Relaxed structures from a DFT study of a Si dangling bond (backed by two Si and one O) near the interface of HfO2/SiO2 on Si(001)

They can include metastable forms and reference structures, such as a clean host or a free molecule. Learned potentials proposed many of the starting structures, and made any amorphous part.

A reaction's end (H5Hf33O130Si122, charge +1), relaxed in r2SCAN:
290
Lattice="10.8885 0 0 0 10.8885 0 1.0762 -0.3654 37.9438" pbc="T T T"
O 2.952 8.317 0.015
O 2.869 2.732 0.13
O 8.309 8.126 0.189
Si 4.344 9.088 0.197
Si 9.458 9.278 0.231
Si 4.044 3.869 0.256
Si 1.56 1.806 0.385
Si 1.968 7.031 0.373
Si 7.511 1.798 0.534
Si 7.253 6.93 0.475
Si 9.192 3.572 0.57
H 3.852 10.542 0.704
Si 0.215 8.134 1.518
Si 5.685 2.8 1.627
Si 8.495 0.03 1.686
Si 2.712 0.199 1.739
Si 3.027 5.459 1.703
Si 8.343 5.363 1.786
Si 5.702 8.108 1.786
Si 0.092 2.789 1.862
Si 4.3 1.434 3.01
Si 9.785 6.794 2.999
Si 1.537 9.469 2.984
Si 7.05 9.598 3.033
Si 6.943 4.101 3.148
Si 1.563 4.172 3.073
Si 4.331 6.773 3.138
Si 9.791 1.289 3.182
Si 5.638 0.03 4.387
Si 8.362 2.704 4.436
Si 2.924 2.767 4.399
Si 0.218 5.499 4.446
Si 2.934 8.179 4.401
Si 8.404 8.172 4.363
Si 5.664 5.459 4.534
Si 0.281 10.841 4.474
Si 1.617 1.372 5.792
Si 6.996 1.366 5.783
Si 4.268 4.091 5.817
Si 9.741 4.091 5.775
Si 1.575 6.845 5.792
Si 7.065 6.841 5.805
Si 4.296 9.548 5.77
Si 9.753 9.497 5.783
Si 8.38 -0.002 7.109
Si 0.22 2.728 7.135
Si 5.649 2.729 7.144
Si 2.921 5.478 7.146
Si 5.672 8.192 7.142
Si 2.96 0.02 7.166
Si 8.401 5.452 7.163
Si 0.214 8.162 7.167
Si 4.325 1.381 8.53
Si 9.725 1.363 8.482
Si 1.571 4.115 8.496
Si 7.008 4.087 8.503
Si 4.304 6.815 8.503
Si 9.752 6.808 8.54
Si 1.577 9.532 8.505
Si 7.043 9.548 8.504
Si 11.064 -0.018 9.838
Si 2.965 2.786 9.843
Si 5.706 0.026 9.871
Si 8.355 2.71 9.858
Si 5.658 5.448 9.87
Si 11.106 5.444 9.889
Si 2.958 8.185 9.865
Si 8.377 8.177 9.884
Si 1.571 1.383 11.082
Si 9.691 4.086 11.203
Si 1.592 6.822 11.224
Si 6.998 6.818 11.233
Si 4.364 9.54 11.204
Si 7.034 1.361 11.294
Si 4.325 4.107 11.282
Si 9.713 9.537 11.275
Si 2.977 0.089 12.412
Si 11.068 2.657 12.44
Si 2.971 5.517 12.613
Si 8.348 5.462 12.588
Si 5.687 8.185 12.64
Si 11.117 8.174 12.588
Si 8.335 -0.038 12.705
Si 5.685 2.73 12.668
Si 1.535 4.043 13.718
Si 1.677 9.609 13.754
Si 4.287 1.314 13.945
Si 9.792 1.325 13.935
Si 9.741 6.817 13.945
Si 7.019 4.122 14.042
Si 4.258 6.923 14.055
Si 7.007 9.485 14.167
Si 2.628 2.521 15.077
Si 10.947 5.184 15.087
Si 0.563 0.183 15.174
Si 8.735 2.966 15.201
Si 3.283 8.774 15.235
Si 5.851 5.768 15.322
Si 5.1 10.402 15.256
Si 8.246 7.849 15.473
O 1.572 1.391 15.614
O 9.853 4.082 15.682
O 7.064 6.766 15.766
H 0.855 5.811 16.164
O 3.052 3.345 16.408
O 8.183 2.183 16.521
O 11.2 10.242 16.567
H 5.379 -0.051 16.654
O 5.1 5.422 16.724
O 2.489 8.648 16.693
O 8.913 8.108 16.955
Si 1.284 9.36 17.548
O 6.473 3.563 17.866
Si 7.852 2.726 18.014
Si 2.586 3.391 17.96
O 10.026 5.918 17.977
O 1.061 3.984 18.076
Si 5.309 4.655 18.126
Si 9.785 7.507 18.201
O 11.224 8.245 18.233
O 9.217 3.481 18.503
O 2.678 1.901 18.556
O 3.823 4.217 18.639
Si 10.495 4.504 18.647
O 1.967 10.266 18.697
O 7.426 1.521 18.976
O 5.948 5.577 19.292
Si 2.068 0.771 19.523
O 8.999 7.742 19.627
O 0.567 1.294 19.883
O 6.663 10.082 19.979
O 10.72 4.764 20.215
Si 7.528 0.556 20.255
O 9.127 0.273 20.422
Si 6.382 5.197 20.809
O 2.935 0.597 20.87
Si 10.387 1.047 21.046
O 7.827 4.541 21.081
Si 9.193 8.001 21.222
Hf 5.993 8.813 21.311
O 5.28 4.163 21.436
O 6.376 6.671 21.508
O 7.08 1.217 21.65
O 10.363 8.967 21.575
O 3.25 5.768 21.661
Hf 9.714 4.478 21.825
O 10.027 2.431 21.891
O 4.142 8.243 21.884
O 7.853 8.582 22.05
O 9.319 6.593 22.079
O 1.544 7.706 22.146
O 2.844 3.154 22.165
Si 3.884 4.375 22.19
O 11.039 0.293 22.328
Si 3.007 7.194 22.367
O 5.386 10.29 22.573
Hf 3.143 1.046 22.784
O 11.287 4.827 23.142
Hf 0.687 9.245 23.116
Hf 7.576 6.647 23.328
O 2.578 9.968 23.283
Hf 6.573 0.86 23.534
O 4.897 1.97 23.58
O 1.585 1.825 23.732
O 3.835 4.609 23.849
O 6.464 5.019 23.819
Hf 10.429 1.552 23.946
O 8.854 4.876 23.946
O 8.403 1.995 24.004
O 3.338 7.216 24.044
O 5.873 7.626 24.037
Hf 4.431 9.203 24.119
Hf 1.84 3.839 24.168
Hf 10.424 6.044 24.726
O 11.455 7.84 24.654
O 10.628 10.615 24.726
O 8.723 7.464 24.783
O 6.213 10.156 24.888
Hf 7.499 3.618 25.008
Hf 5.032 5.935 24.98
O 3.709 0.349 25.054
O 10.99 3.085 25.252
O 6.574 1.681 25.544
O 1.371 5.491 25.464
Hf 4.534 2.214 25.712
O 2.708 3.023 25.897
O 5.582 4.023 25.932
Hf 2.147 7.328 26.002
O 3.707 8.783 26.024
O 6.691 6.285 26.322
O 3.751 6.033 26.506
O 8.598 9.779 26.516
O 9.78 6.004 26.603
Hf 6.816 -0.234 26.748
O 1.447 0.788 26.849
Hf 8.291 7.596 26.774
Hf 10.516 10.433 26.777
O 7.988 3.766 26.904
O 1.271 9.131 26.862
Hf 3.014 10.487 26.892
O 9.916 1.464 27.029
Hf 0.929 2.727 27.144
O 4.679 0.907 27.351
O 6.489 8.826 27.551
Hf 6.498 4.926 27.884
O 9.966 7.951 28.016
O 1.928 6.909 28.065
O 7.256 1.141 28.188
O 10.38 3.921 28.201
O 2.228 3.8 28.318
Hf 8.866 2.505 28.368
O 4.891 3.68 28.455
Hf 3.367 5.481 28.484
O 8.015 6.177 28.545
Hf 9.947 5.865 28.737
O 5.212 6.399 28.845
O 2.763 9.723 28.856
O 10.61 10.342 28.868
Hf 0.825 8.522 28.964
Hf 5.584 1.888 29.19
O 0.913 1.875 29.352
O 7.285 3.476 29.4
Hf 5.759 8.336 29.375
O 5.394 10.488 29.652
O 3.718 1.514 29.901
O 11.055 6.949 30.114
Hf 2.346 2.977 30.193
O 9.261 1.886 30.271
O 2.892 5.126 30.38
O 7.373 8.212 30.363
Hf 3.59 10.368 30.506
Hf 10.886 0.498 30.574
O 9.525 4.668 30.741
O 4.396 8.476 30.886
O 0.92 9.371 30.878
O 5.844 2.503 31.235
Hf 7.917 3.248 31.379
O 1.934 0.866 31.607
O 1.047 3.696 31.655
Si 7.7 8.417 31.928
Si 10.567 4.511 31.953
O 3.494 3.391 32.069
O 7.07 4.933 32.078
Hf 11.152 7.873 32.114
O 9.161 7.861 32.207
O 9.872 0.098 32.276
O 2.384 7.221 32.259
O 7.446 9.965 32.303
Hf 2.502 5.193 32.444
Si 4.822 2.606 32.502
O 7.802 1.723 32.64
O 11.224 5.822 32.622
O 3.208 9.846 32.698
O 6.494 7.601 32.753
Si 8.397 0.256 32.909
O 4.249 1.132 32.904
O 4.718 5.952 32.941
Hf 4.053 7.962 32.929
Si 2.739 0.481 32.986
O 9.753 3.599 33.065
Si 6.367 5.948 33.081
O 5.434 3.325 33.839
O 11.201 8.715 33.922
O 1.92 0.78 34.315
O 2.434 5.214 34.42
O 8.246 0.066 34.539
O 7.173 5.85 34.507
Si 9.97 3.444 34.714
O 3.429 7.64 34.82
O 11.498 2.896 35.065
O 8.787 2.511 35.272
O 3.475 2.553 35.34
O 9.627 4.912 35.289
O 9.26 7.466 35.252
Si 10.759 8.138 35.346
Si 1.944 1.972 35.416
Si 5.104 2.808 35.356
Si 2.451 6.475 35.42
Si 7.799 1.246 35.541
O 6.185 1.579 35.529
Si 8.478 6.062 35.456
O 11.835 6.998 35.756
O 5.433 3.82 36.605
O 10.797 9.234 36.589
O 1.839 1.293 36.898
O 2.905 5.911 36.892
H 5.964 9.222 36.856
O 8.129 0.769 37.05
O 7.854 5.997 36.967
H 10.783 3.647 37.204

A reaction's end (H5Hf33O130Si122, charge +1), relaxed in r2SCAN:
290
Lattice="10.8885 0 0 0 10.8885 0 1.0762 -0.3654 37.9438" pbc="T T T"
O 3.123 8.179 0.015
O 2.863 2.722 0.137
O 8.334 8.126 0.178
Si 9.487 9.277 0.228
Si 3.835 9.601 0.176
Si 4.046 3.847 0.258
Si 1.552 1.792 0.4
Si 2.003 7.012 0.373
Si 7.518 1.791 0.534
Si 7.279 6.933 0.452
Si 9.186 3.577 0.571
H 5.194 9.243 0.965
Si 0.253 8.145 1.519
Si 2.733 0.115 1.635
Si 5.69 2.782 1.624
Si 8.515 0.024 1.688
Si 3.026 5.431 1.705
Si 8.342 5.368 1.794
Si 0.087 2.797 1.853
Si 5.818 8.058 1.894
Si 4.298 1.376 2.953
Si 9.813 6.787 2.99
Si 1.513 9.516 3.001
Si 6.93 4.104 3.142
Si 1.571 4.15 3.08
Si 4.292 6.793 3.132
Si 7.116 9.594 3.094
Si 9.79 1.304 3.186
Si 5.64 0.025 4.383
Si 2.944 2.725 4.37
Si 8.354 2.712 4.435
Si 0.233 5.488 4.447
Si 8.454 8.149 4.396
Si 2.91 8.209 4.4
Si 0.26 -0.042 4.492
Si 5.66 5.474 4.524
Si 1.62 1.37 5.79
Si 6.99 1.37 5.781
Si 4.259 4.083 5.793
Si 9.742 4.092 5.775
Si 1.576 6.848 5.792
Si 7.07 6.836 5.809
Si 4.3 9.546 5.771
Si 9.76 9.506 5.814
Si 8.369 0.001 7.118
Si 0.224 2.729 7.132
Si 5.647 2.737 7.137
Si 2.921 5.471 7.136
Si 5.674 8.191 7.143
Si 2.962 0.02 7.166
Si 8.402 5.447 7.168
Si 0.222 8.162 7.179
Si 4.324 1.386 8.526
Si 9.727 1.363 8.48
Si 1.57 4.116 8.494
Si 7.008 4.082 8.505
Si 4.306 6.807 8.497
Si 9.752 6.809 8.543
Si 1.586 9.531 8.512
Si 7.037 9.549 8.51
Si 11.066 -0.019 9.837
Si 2.963 2.788 9.842
Si 5.702 0.029 9.872
Si 8.357 2.707 9.858
Si 5.659 5.446 9.87
Si 11.106 5.443 9.89
Si 2.964 8.179 9.866
Si 8.376 8.178 9.886
Si 1.571 1.383 11.081
Si 9.691 4.086 11.203
Si 1.593 6.821 11.224
Si 6.998 6.817 11.234
Si 4.364 9.539 11.205
Si 7.035 1.36 11.295
Si 4.325 4.106 11.281
Si 9.714 9.537 11.276
Si 2.976 0.088 12.411
Si 11.068 2.657 12.44
Si 2.972 5.516 12.613
Si 8.347 5.461 12.588
Si 5.689 8.185 12.641
Si 11.118 8.173 12.588
Si 8.336 -0.039 12.706
Si 5.685 2.729 12.668
Si 1.535 4.042 13.718
Si 1.677 9.609 13.754
Si 4.287 1.313 13.944
Si 9.793 1.325 13.935
Si 9.742 6.816 13.945
Si 7.019 4.121 14.042
Si 4.259 6.923 14.055
Si 7.008 9.484 14.168
Si 2.628 2.52 15.076
Si 10.947 5.184 15.087
Si 0.563 0.183 15.175
Si 8.735 2.965 15.201
Si 3.282 8.774 15.235
Si 5.851 5.768 15.322
Si 5.1 10.402 15.256
Si 8.247 7.848 15.473
O 1.573 1.39 15.614
O 9.853 4.082 15.682
O 7.065 6.765 15.766
H 0.855 5.811 16.163
O 3.053 3.345 16.407
O 8.184 2.181 16.521
O 11.2 10.242 16.568
H 5.378 -0.051 16.654
O 5.099 5.424 16.724
O 2.489 8.647 16.694
O 8.914 8.107 16.955
Si 1.284 9.36 17.548
O 6.473 3.564 17.861
Si 7.852 2.726 18.013
Si 2.586 3.39 17.959
O 10.026 5.918 17.977
O 1.062 3.984 18.075
Si 5.309 4.655 18.124
Si 9.785 7.506 18.2
O 11.225 8.244 18.233
O 9.217 3.481 18.502
O 2.677 1.901 18.555
O 3.823 4.216 18.639
Si 10.495 4.504 18.646
O 1.967 10.266 18.697
O 7.424 1.524 18.976
O 5.949 5.576 19.291
Si 2.068 0.772 19.523
O 8.999 7.742 19.626
O 0.567 1.294 19.883
O 6.663 10.083 19.978
O 10.719 4.764 20.214
Si 7.527 0.556 20.254
O 9.127 0.275 20.42
Si 6.382 5.197 20.808
O 2.935 0.598 20.869
Si 10.387 1.047 21.045
O 7.826 4.542 21.08
Si 9.193 8.001 21.222
Hf 5.993 8.813 21.31
O 5.279 4.163 21.435
O 6.375 6.671 21.506
O 7.08 1.217 21.65
O 10.362 8.967 21.574
O 3.25 5.768 21.66
Hf 9.714 4.478 21.825
O 10.026 2.431 21.89
O 4.142 8.243 21.884
O 7.852 8.582 22.049
O 9.319 6.593 22.078
O 1.543 7.707 22.145
O 2.843 3.155 22.165
Si 3.883 4.375 22.19
O 11.038 0.293 22.327
Si 3.007 7.195 22.366
O 5.386 10.29 22.573
Hf 3.143 1.047 22.784
O 11.287 4.827 23.141
Hf 0.687 9.245 23.115
Hf 7.575 6.647 23.327
O 2.577 9.969 23.283
Hf 6.572 0.86 23.534
O 4.897 1.97 23.58
O 1.583 1.825 23.731
O 3.834 4.609 23.849
O 6.463 5.019 23.819
Hf 10.428 1.552 23.945
O 8.853 4.876 23.945
O 8.402 1.996 24.003
O 3.337 7.216 24.043
O 5.873 7.626 24.036
Hf 4.431 9.203 24.118
Hf 1.839 3.84 24.167
Hf 10.423 6.045 24.725
O 11.454 7.841 24.653
O 10.627 10.616 24.726
O 8.721 7.464 24.782
O 6.212 10.156 24.888
Hf 7.498 3.618 25.007
Hf 5.031 5.935 24.98
O 3.708 0.349 25.053
O 10.99 3.085 25.251
O 6.573 1.682 25.544
O 1.37 5.491 25.463
Hf 4.534 2.214 25.712
O 2.707 3.023 25.896
O 5.581 4.024 25.932
Hf 2.147 7.328 26
O 3.706 8.783 26.023
O 6.689 6.285 26.322
O 3.75 6.034 26.506
O 8.596 9.779 26.516
O 9.779 6.004 26.602
Hf 6.814 -0.234 26.748
O 1.446 0.788 26.848
Hf 8.289 7.596 26.774
Hf 10.514 10.433 26.776
O 7.986 3.767 26.904
O 1.27 9.131 26.861
Hf 3.013 10.487 26.892
O 9.915 1.464 27.029
Hf 0.928 2.728 27.143
O 4.678 0.907 27.35
O 6.487 8.827 27.552
Hf 6.497 4.926 27.884
O 9.964 7.951 28.015
O 1.927 6.909 28.064
O 7.254 1.14 28.189
O 10.379 3.921 28.2
O 2.227 3.801 28.317
Hf 8.864 2.505 28.367
O 4.89 3.68 28.456
Hf 3.366 5.482 28.483
O 8.014 6.177 28.545
Hf 9.946 5.865 28.736
O 5.21 6.4 28.845
O 2.764 9.723 28.855
O 10.609 10.342 28.867
Hf 0.825 8.522 28.962
Hf 5.583 1.887 29.19
O 0.913 1.876 29.351
O 7.284 3.475 29.399
Hf 5.756 8.338 29.377
O 5.391 10.488 29.654
O 3.716 1.513 29.901
O 11.054 6.95 30.113
Hf 2.346 2.978 30.191
O 9.261 1.887 30.27
O 2.891 5.128 30.379
O 7.371 8.214 30.362
Hf 3.587 10.368 30.507
Hf 10.885 0.499 30.573
O 9.524 4.669 30.739
O 4.395 8.477 30.889
O 0.922 9.372 30.876
O 5.843 2.502 31.235
Hf 7.916 3.248 31.379
O 1.933 0.866 31.607
O 1.047 3.697 31.652
Si 7.7 8.419 31.928
Si 10.567 4.511 31.951
O 3.494 3.393 32.067
O 7.066 4.933 32.075
Hf 11.151 7.874 32.111
O 9.16 7.861 32.206
O 9.872 0.097 32.273
O 2.382 7.222 32.261
O 7.445 9.966 32.304
Hf 2.5 5.193 32.443
Si 4.821 2.605 32.503
O 7.802 1.723 32.639
O 11.223 5.822 32.62
O 3.205 9.847 32.701
O 6.493 7.601 32.751
Si 8.398 0.256 32.908
O 4.246 1.133 32.904
O 4.716 5.954 32.943
Hf 4.049 7.963 32.933
Si 2.736 0.482 32.987
O 9.753 3.598 33.063
Si 6.365 5.949 33.079
O 5.433 3.324 33.84
O 11.201 8.72 33.918
O 1.917 0.78 34.318
O 2.433 5.213 34.417
O 8.252 0.069 34.538
O 7.176 5.851 34.501
Si 9.972 3.445 34.712
O 3.42 7.644 34.826
O 11.498 2.896 35.066
O 9.258 7.474 35.248
O 3.475 2.548 35.34
O 8.786 2.517 35.272
O 9.631 4.918 35.279
Si 10.76 8.143 35.341
Si 1.942 1.969 35.423
Si 5.103 2.804 35.357
Si 8.482 6.066 35.444
Si 2.444 6.472 35.42
Si 7.802 1.248 35.54
O 6.187 1.576 35.526
O 11.827 6.996 35.747
O 5.432 3.81 36.608
O 10.812 9.238 36.585
O 1.835 1.291 36.902
O 2.885 5.906 36.893
H 5.547 9.683 36.86
O 8.135 0.768 37.048
O 7.863 5.996 36.96
H 10.77 3.658 37.203

A reaction's end (H5Hf33O130Si122, charge +1), relaxed in r2SCAN:
290
Lattice="10.8885 0 0 0 10.8885 0 1.0762 -0.3654 37.9438" pbc="T T T"
O 2.978 2.669 0.193
Si 4.022 3.928 0.221
O 8.302 8.14 0.194
Si 9.457 9.284 0.23
Si 1.99 7.05 0.34
Si 1.633 1.753 0.41
Si 4.105 9.374 0.403
Si 7.644 1.84 0.456
Si 7.206 6.976 0.467
Si 9.286 3.635 0.552
Si 5.908 3.055 1.433
Si 0.224 8.14 1.512
Si 2.757 -0.012 1.59
Si 8.494 0.05 1.692
Si 3.016 5.481 1.706
Si 5.636 8.191 1.726
Si 0.143 2.779 1.848
Si 8.337 5.398 1.771
H 5.002 1.853 2.028
Si 9.787 6.809 2.994
Si 1.493 9.487 3.01
Si 7.033 9.586 3.015
Si 1.566 4.181 3.068
Si 4.345 6.808 3.115
Si 4.057 1.173 3.163
Si 9.805 1.304 3.174
Si 6.984 4.139 3.192
Si 5.648 -0.02 4.431
Si 8.374 2.693 4.444
Si 2.9 2.782 4.419
Si 0.212 5.501 4.443
Si 2.91 8.174 4.389
Si 8.4 8.183 4.358
Si 5.644 5.482 4.531
Si 0.25 10.834 4.492
Si 1.593 1.361 5.807
Si 6.986 1.371 5.793
Si 4.273 4.091 5.821
Si 9.739 4.095 5.782
Si 1.567 6.843 5.794
Si 7.061 6.847 5.804
Si 4.272 9.513 5.794
Si 9.729 9.502 5.8
Si 8.359 -0.005 7.125
Si 0.209 2.729 7.148
Si 2.91 5.471 7.147
Si 2.951 0.015 7.175
Si 5.643 2.731 7.155
Si 8.393 5.455 7.165
Si 0.203 8.163 7.169
Si 5.664 8.177 7.16
Si 4.316 1.379 8.536
Si 9.712 1.359 8.491
Si 1.564 4.112 8.504
Si 7.004 4.089 8.509
Si 4.293 6.802 8.513
Si 9.744 6.809 8.544
Si 1.565 9.528 8.512
Si 7.026 9.546 8.518
Si 11.053 -0.022 9.845
Si 5.693 0.024 9.883
Si 8.346 2.709 9.865
Si 2.955 2.783 9.851
Si 5.649 5.442 9.88
Si 11.096 5.443 9.894
Si 2.948 8.18 9.87
Si 8.367 8.176 9.89
Si 1.561 1.379 11.087
Si 9.683 4.085 11.209
Si 1.582 6.819 11.23
Si 6.989 6.816 11.239
Si 4.352 9.536 11.212
Si 7.025 1.359 11.301
Si 4.317 4.101 11.29
Si 9.704 9.535 11.283
Si 2.966 0.085 12.418
Si 11.059 2.655 12.445
Si 2.963 5.514 12.618
Si 8.339 5.46 12.593
Si 5.678 8.183 12.646
Si 11.108 8.171 12.594
Si 8.326 -0.039 12.711
Si 5.677 2.726 12.677
Si 1.527 4.041 13.722
Si 1.667 9.606 13.76
Si 9.785 1.323 13.939
Si 9.733 6.814 13.95
Si 4.278 1.309 13.95
Si 7.011 4.119 14.048
Si 4.25 6.92 14.059
Si 6.999 9.482 14.172
Si 2.62 2.518 15.081
Si 10.94 5.182 15.092
Si 0.554 0.181 15.181
Si 8.728 2.963 15.205
Si 3.274 8.771 15.239
Si 5.843 5.766 15.326
Si 5.091 10.398 15.262
Si 8.239 7.847 15.477
O 1.564 1.389 15.618
O 9.846 4.08 15.686
O 7.056 6.765 15.769
H 0.85 5.81 16.166
O 3.049 3.343 16.409
O 8.178 2.178 16.524
O 11.193 10.24 16.573
H 5.369 -0.054 16.66
O 5.091 5.422 16.727
O 2.481 8.643 16.697
O 8.908 8.105 16.957
Si 1.278 9.357 17.553
O 6.469 3.564 17.862
Si 7.847 2.725 18.016
Si 2.582 3.387 17.962
O 10.02 5.914 17.976
O 1.057 3.981 18.075
Si 5.304 4.654 18.128
Si 9.779 7.503 18.202
O 11.218 8.241 18.236
O 9.213 3.477 18.503
O 2.674 1.897 18.555
O 3.819 4.213 18.642
Si 10.491 4.501 18.647
O 1.962 10.262 18.7
O 7.417 1.522 18.978
O 5.944 5.577 19.291
Si 2.066 0.769 19.525
O 8.992 7.738 19.627
O 0.566 1.293 19.884
O 6.661 10.079 19.977
O 10.718 4.763 20.214
Si 7.525 0.553 20.254
O 9.125 0.274 20.416
Si 6.382 5.196 20.808
O 2.934 0.595 20.869
Si 10.384 1.046 21.044
O 7.826 4.54 21.076
Si 9.191 8 21.221
Hf 5.992 8.811 21.311
O 5.279 4.162 21.433
O 6.377 6.671 21.505
O 10.363 8.965 21.568
O 7.08 1.213 21.65
O 3.249 5.766 21.656
Hf 9.712 4.476 21.825
O 10.024 2.43 21.889
O 4.14 8.241 21.876
O 7.853 8.582 22.05
O 9.319 6.592 22.078
O 1.542 7.704 22.141
O 2.844 3.152 22.162
Si 3.883 4.374 22.187
O 11.033 0.29 22.326
Si 3.006 7.193 22.362
O 5.382 10.29 22.572
Hf 3.145 1.044 22.784
O 11.287 4.825 23.138
Hf 0.686 9.243 23.111
Hf 7.576 6.648 23.327
O 2.576 9.966 23.28
Hf 6.572 0.857 23.534
O 4.898 1.97 23.579
O 1.583 1.822 23.727
O 3.834 4.609 23.845
O 6.463 5.019 23.813
Hf 10.428 1.549 23.946
O 8.854 4.874 23.943
O 8.402 1.993 24.001
O 3.338 7.216 24.038
O 5.872 7.626 24.031
Hf 4.429 9.202 24.117
Hf 1.839 3.837 24.164
O 11.455 7.839 24.649
Hf 10.424 6.043 24.722
O 10.628 10.612 24.724
O 8.724 7.463 24.781
O 6.212 10.153 24.886
O 3.709 0.347 25.049
Hf 7.497 3.617 25.002
Hf 5.032 5.935 24.974
O 10.991 3.083 25.248
O 6.574 1.679 25.543
O 1.372 5.489 25.459
Hf 4.535 2.212 25.711
O 2.708 3.021 25.892
O 5.582 4.023 25.926
Hf 2.147 7.327 25.997
O 3.707 8.781 26.02
O 6.692 6.283 26.315
O 3.752 6.033 26.5
O 8.597 9.778 26.513
O 9.783 6.003 26.599
Hf 6.814 -0.238 26.747
O 1.448 0.785 26.844
Hf 8.29 7.595 26.772
Hf 10.515 10.43 26.774
O 7.988 3.765 26.897
O 1.272 9.129 26.858
Hf 3.014 10.484 26.89
O 9.917 1.462 27.023
Hf 0.93 2.725 27.14
O 4.679 0.903 27.347
O 6.49 8.823 27.55
Hf 6.499 4.924 27.878
O 9.967 7.952 28.01
O 1.928 6.907 28.059
O 7.257 1.137 28.186
O 10.381 3.92 28.196
O 2.23 3.8 28.312
Hf 8.866 2.503 28.36
O 4.892 3.674 28.447
Hf 3.368 5.481 28.477
O 8.017 6.175 28.539
Hf 9.949 5.864 28.732
O 5.213 6.396 28.838
O 2.767 9.719 28.852
O 10.612 10.341 28.865
Hf 0.828 8.521 28.96
Hf 5.584 1.882 29.184
O 0.919 1.874 29.346
O 7.287 3.477 29.391
Hf 5.756 8.334 29.375
O 5.393 10.485 29.649
O 3.719 1.509 29.899
O 11.057 6.951 30.109
Hf 2.352 2.978 30.186
O 9.267 1.889 30.263
O 2.899 5.127 30.372
O 7.371 8.201 30.359
Hf 3.589 10.363 30.507
Hf 10.891 0.5 30.569
O 9.528 4.671 30.736
O 4.398 8.475 30.889
O 0.929 9.373 30.873
O 5.847 2.5 31.224
Hf 7.919 3.254 31.368
O 1.935 0.866 31.611
O 1.054 3.702 31.642
Si 10.574 4.516 31.945
Si 7.702 8.417 31.923
O 3.499 3.392 32.061
O 7.071 4.937 32.067
Hf 11.157 7.878 32.112
O 9.165 7.866 32.2
O 9.873 0.097 32.265
O 2.388 7.223 32.254
O 7.445 9.968 32.285
Hf 2.508 5.196 32.436
Si 4.825 2.602 32.49
O 7.807 1.728 32.627
O 11.228 5.827 32.613
O 3.209 9.845 32.702
O 6.5 7.601 32.755
Si 8.396 0.258 32.891
O 4.252 1.131 32.9
O 4.723 5.952 32.941
Hf 4.053 7.962 32.941
Si 2.741 0.481 32.989
O 9.772 3.602 33.062
Si 6.372 5.948 33.078
O 5.444 3.321 33.824
O 11.199 8.722 33.919
O 1.93 0.78 34.325
O 2.422 5.2 34.411
O 8.241 0.072 34.519
O 7.186 5.838 34.498
Si 9.991 3.452 34.708
O 3.413 7.621 34.815
O 11.509 2.89 35.08
O 9.255 7.473 35.246
O 8.801 2.523 35.255
O 3.49 2.553 35.337
Si 5.112 2.82 35.342
O 9.643 4.919 35.285
Si 10.756 8.143 35.342
Si 1.961 1.97 35.43
Si 2.435 6.457 35.419
Si 7.819 1.256 35.522
Si 8.485 6.063 35.452
O 6.211 1.614 35.551
O 11.822 6.994 35.745
O 5.395 3.866 36.574
O 10.798 9.236 36.588
O 1.894 1.305 36.918
O 2.86 5.878 36.893
O 8.201 0.772 37.019
O 7.865 5.99 36.963
H 10.887 3.763 37.209
H 5.814 9.624 37.152
O 4.095 7.883 37.866
